Relaxed point defects in Ga9As8N (P1)

Each is one defect in a periodic cell, named by the atoms that it adds and removes. Nearby atoms may have rearranged, and its site needn't be the most stable one. Unless it was free, the lattice is the bulk crystal's, which may come from another functional.

One interstitial H atom (As48Ga54HN6, charge +1), loosely relaxed in r2SCAN:
109
Lattice="-5.2371 -8.9148 0.0012 -12.2388 8.9132 0.0002 0.8324 3.7727 -14.6659" pbc="T T T"
Ga -16.62 3.784 -14.658
Ga -3.404 -1.303 -14.621
Ga -7.872 3.748 -14.645
As -5.321 -2.828 -14.393
As -8.786 6.062 -14.392
Ga -8.941 -0.169 -14.014
As -9.629 2.201 -13.878
As -0.894 2.172 -13.911
Ga -12.577 8.653 -13.882
N -5.279 7.499 -13.368
Ga -4.59 5.578 -13.292
N -14.092 7.451 -13.293
Ga -13.367 5.552 -13.237
As -15.008 3.797 -12.799
As -6.223 3.803 -12.821
Ga -14.137 1.538 -12.747
Ga -5.345 1.534 -12.748
As -7.119 -0.116 -12.32
As -10.649 8.774 -12.308
Ga -6.16 -2.343 -12.171
Ga -9.641 6.561 -12.182
Ga -10.577 2.856 -11.715
Ga -1.813 2.852 -11.734
As -11.503 5.114 -11.692
As -2.766 5.104 -11.705
Ga -11.228 -0.985 -11.5
Ga -2.54 -1.004 -11.426
As -12.283 1.223 -11.207
As -3.523 1.229 -11.185
As -4.349 -2.439 -10.593
Ga -7.08 4.198 -10.577
As -7.811 6.485 -10.632
Ga -15.837 4.195 -10.534
Ga -7.922 0.413 -10.082
Ga -11.44 9.318 -10.065
As -8.841 2.662 -10.007
As -0.115 2.652 -9.992
As -9.683 -1.123 -9.557
Ga -8.773 -3.356 -9.461
As -13.204 7.784 -9.512
Ga -12.271 5.564 -9.449
Ga -13.096 1.75 -8.955
Ga -4.357 1.761 -8.945
As -14.015 3.99 -8.906
As -5.288 3.993 -8.915
Ga -5.225 -1.946 -8.37
As -6.169 0.273 -8.392
Ga -8.705 6.974 -8.41
As -9.669 9.181 -8.4
As -7 -3.502 -7.823
Ga -9.622 3.163 -7.761
As -10.478 5.417 -7.836
Ga -6.145 -5.755 -7.75
Ga -10.482 -0.608 -7.278
Ga -1.78 -0.604 -7.238
As -11.395 1.612 -7.238
As -2.687 1.616 -7.201
As -3.509 -2.184 -6.665
As -6.977 6.735 -6.729
Ga -14.814 4.498 -6.64
Ga -6.089 4.485 -6.65
Ga -15.718 0.759 -6.163
As -4.379 -5.907 -6.079
Ga -6.997 0.741 -6.15
As -7.892 3.002 -6.058
Ga -7.844 -2.989 -5.615
Ga -11.361 5.949 -5.643
As -8.769 -0.76 -5.522
As -12.255 8.179 -5.523
Ga -12.193 2.095 -4.997
Ga -3.517 2.078 -4.96
As -13.042 4.36 -4.925
As -4.328 4.356 -4.948
Ga -12.981 -1.634 -4.513
Ga -4.318 -1.687 -4.428
As -5.311 0.516 -4.417
As -14.008 0.561 -4.448
As -9.626 5.815 -3.952
Ga -5.283 -5.339 -3.88
As -6.226 -3.119 -3.831
Ga -8.722 3.549 -3.808
As -10.461 1.95 -3.293
As -1.741 1.974 -3.306
Ga -0.659 -0.258 -3.177
Ga -9.395 -0.314 -3.148
As -11.26 -1.863 -2.789
As -2.484 -1.853 -2.78
Ga -10.262 -4.121 -2.627
Ga -13.844 4.758 -2.622
Ga -15.113 0.99 -2.287
As -3.506 -5.604 -2.224
Ga -6.425 0.756 -2.227
As -6.907 3.215 -2.234
Ga -10.281 6.914 -1.932
N -7.94 -0.575 -1.764
N -11.372 8.553 -1.82
Ga -7.395 -2.63 -1.672
Ga -8.018 -6.015 -1.278
N -8.841 -4.157 -1.209
Ga -11.565 2.668 -1.225
N -12.616 4.393 -1.068
H -11.871 5.1 -1.09
Ga -12.298 -1.211 -0.7
Ga -3.59 -1.191 -0.719
As -13.266 1.02 -0.696
As -4.478 1.096 -0.75
As -5.338 -2.837 -0.237
As -8.807 6.071 -0.214
Ga -7.67 3.786 -0.019

One interstitial H atom (As48Ga54HN6, charge -1), loosely relaxed in r2SCAN:
109
Lattice="-5.2371 -8.9148 0.0012 -12.2388 8.9132 0.0002 0.8324 3.7727 -14.6659" pbc="T T T"
Ga 0.822 3.753 -14.66
Ga -3.333 -1.302 -14.638
As -5.259 -2.815 -14.41
As -8.787 6.112 -14.418
Ga -8.947 -0.152 -14.025
Ga -12.442 8.779 -14.018
As -9.673 2.21 -13.886
As -0.955 2.213 -13.941
N -13.985 7.509 -13.353
N -5.277 7.527 -13.356
Ga -13.318 5.593 -13.298
Ga -4.571 5.621 -13.291
As -14.966 3.814 -12.852
As -6.223 3.822 -12.867
Ga -14.081 1.542 -12.764
Ga -5.35 1.537 -12.749
As -7.131 -0.106 -12.323
As -10.62 8.815 -12.324
Ga -6.142 -2.329 -12.205
Ga -9.636 6.592 -12.204
Ga -1.818 2.871 -11.754
Ga -10.565 2.87 -11.718
As -11.489 5.131 -11.707
As -2.756 5.131 -11.689
Ga -11.223 -0.966 -11.497
Ga -2.479 -0.966 -11.495
As -12.265 1.24 -11.184
As -3.518 1.246 -11.187
As -4.306 -2.418 -10.647
Ga -15.802 4.207 -10.601
Ga -7.058 4.201 -10.61
As -7.805 6.49 -10.643
Ga -7.934 0.412 -10.087
Ga -11.427 9.333 -10.085
As -8.829 2.672 -10.012
As -0.091 2.676 -10.033
As -9.699 -1.119 -9.526
Ga -12.264 5.578 -9.468
As -13.193 7.802 -9.532
Ga -8.756 -3.342 -9.448
Ga -13.098 1.756 -8.944
Ga -4.35 1.762 -8.944
As -14.013 4 -8.932
As -5.278 4.001 -8.926
Ga -5.194 -1.945 -8.414
As -6.169 0.267 -8.417
Ga -8.696 6.965 -8.411
As -9.67 9.177 -8.4
Ga -6.113 -5.747 -7.782
As -6.976 -3.493 -7.824
Ga -9.634 3.168 -7.766
As -10.487 5.422 -7.837
Ga -10.506 -0.613 -7.234
Ga -1.77 -0.615 -7.243
As -11.414 1.615 -7.212
As -2.647 1.623 -7.23
As -3.511 -2.189 -6.69
Ga -14.828 4.49 -6.671
Ga -6.094 4.487 -6.66
As -7.016 6.728 -6.679
Ga -15.732 0.736 -6.153
Ga -6.999 0.763 -6.184
As -4.379 -5.918 -6.082
As -7.901 3.012 -6.074
Ga -7.84 -2.994 -5.61
Ga -11.342 5.901 -5.614
As -8.757 -0.752 -5.514
As -12.262 8.144 -5.516
Ga -12.23 2.069 -4.957
Ga -3.47 2.1 -4.993
As -13.075 4.341 -4.956
As -4.333 4.36 -4.954
Ga -4.371 -1.65 -4.467
As -5.29 0.581 -4.505
Ga -13.101 -1.706 -4.441
As -14.052 0.516 -4.416
Ga -5.243 -5.349 -3.854
As -6.223 -3.135 -3.833
Ga -8.691 3.543 -3.8
As -9.732 5.749 -3.826
As -10.457 1.957 -3.299
As -1.726 1.97 -3.291
Ga -9.452 -0.329 -3.136
Ga -0.692 -0.308 -3.148
As -11.3 -1.896 -2.798
As -2.56 -1.856 -2.808
Ga -10.309 -4.166 -2.609
Ga -13.786 4.804 -2.627
Ga -6.267 0.412 -2.222
Ga -15.185 0.791 -2.228
As -6.879 3.088 -2.229
As -15.677 3.237 -2.227
H -5.477 -1.026 -2.092
N -8.042 -0.619 -1.755
N -11.455 8.351 -1.777
Ga -7.412 -2.621 -1.669
Ga -10.904 6.299 -1.682
Ga -11.512 2.909 -1.284
Ga -7.983 -5.975 -1.25
N -8.85 -4.144 -1.212
N -12.346 4.769 -1.218
Ga -3.706 -1.159 -0.77
As -13.22 1.105 -0.759
Ga -12.351 -1.193 -0.725
As -4.417 1.209 -0.716
As -8.847 6.063 -0.251
As -5.339 -2.891 -0.209
Ga -8.762 -0.007 -0.003
Ga -7.653 3.835 -0.049
